Crystal record: Sc2Zr3Ti3P4 (Pmm2)

Sc2Zr3Ti3P4 was modelled from HfTi3P2 (I4mm; itself a constructed crystal) by replacing Hf by Sc, then making a 1 + 1 superlattice of Ti and Zr (100) planes.

Method
Our DFT code relaxed the cell in r2SCAN, with our DFT code's soft PAW datasets, plane waves to 500 eV, Gaussian smearing of 0.1 eV. A copy was also relaxed with the hybrid HSE06 (our DFT code), PBEsol (our DFT code) and the machine-learned potential PET-OMAD-S.

Computing times, on virtual CPUs of a shared Intel Xeon server
Method | k-points | One run
r2SCAN (our DFT code) | 8×8×2 | 1.7 min on 2 CPUs
r2SCAN (VASP) | 8×8×2 | not given
PBEsol (our DFT code) | 8×8×2 | 2.5 min on 1 CPU
OFR2 (VASP) | 8×8×2 | not given
LAK (VASP) | 8×8×2 | not given
HSE06 (our DFT code) | 8×8×2 | 2.2 min on 6 CPUs
PET-OMAD-S | n/a | under 1 s on 1 CPU
One run is the wall time to compute the 12-atom cell from scratch, at fixed geometry with those k-points, plus any analysis of its bands, orbitals and charges, which differs between methods.

The formation energy's elemental references include orthorhombic P. HSE06 tends to make a metal's bands too wide and its moments too large, so a GGA is often nearer to measurement. The density of states is a broadened average over interpolated bands, and can be 20% or more from the value at the Fermi level itself.

Properties
Formation energy (eV/atom): r2SCAN gives −1.142, HSE06 gives −1.137, PBEsol gives −1.133, PET-OMAD-S gives −1.128
Volume per atom (Å³): r2SCAN gives 17.12, HSE06 gives 16.94, PBEsol gives 16.58, PET-OMAD-S gives 16.63
Bulk modulus (GPa): PET-OMAD-S gives 129
Density of states within 0.4 eV of E_F (states/eV per atom): r2SCAN gives 0.68, HSE06 gives 0.55, PBEsol gives 0.68

It has no band gap in r2SCAN, and the states at the Fermi level are mainly Ti d and Zr d. It has none in HSE06 either.

Stability
At 0 K, PET-OMAD-S finds no imaginary vibration in a supercell of 48 atoms.

Structure
The crystal is orthorhombic (Pmm2). Its primitive cell in POSCAR format:
Sc2Zr3Ti3P4
1.0
0 3.7658 0
0 0 3.7598
14.5071 0 0
P Zr Ti Sc
4 3 3 2
Direct
0 0 0.4497
0.5 0.5 0.959
0 0 0.1797
0.5 0.5 0.6844
0 0 0.6385
0.5 0 0.3133
0.5 0 0.8211
0.5 0.5 0.1403
0 0.5 0.8199
0 0.5 0.3117
0 0 0.0011
0.5 0.5 0.4965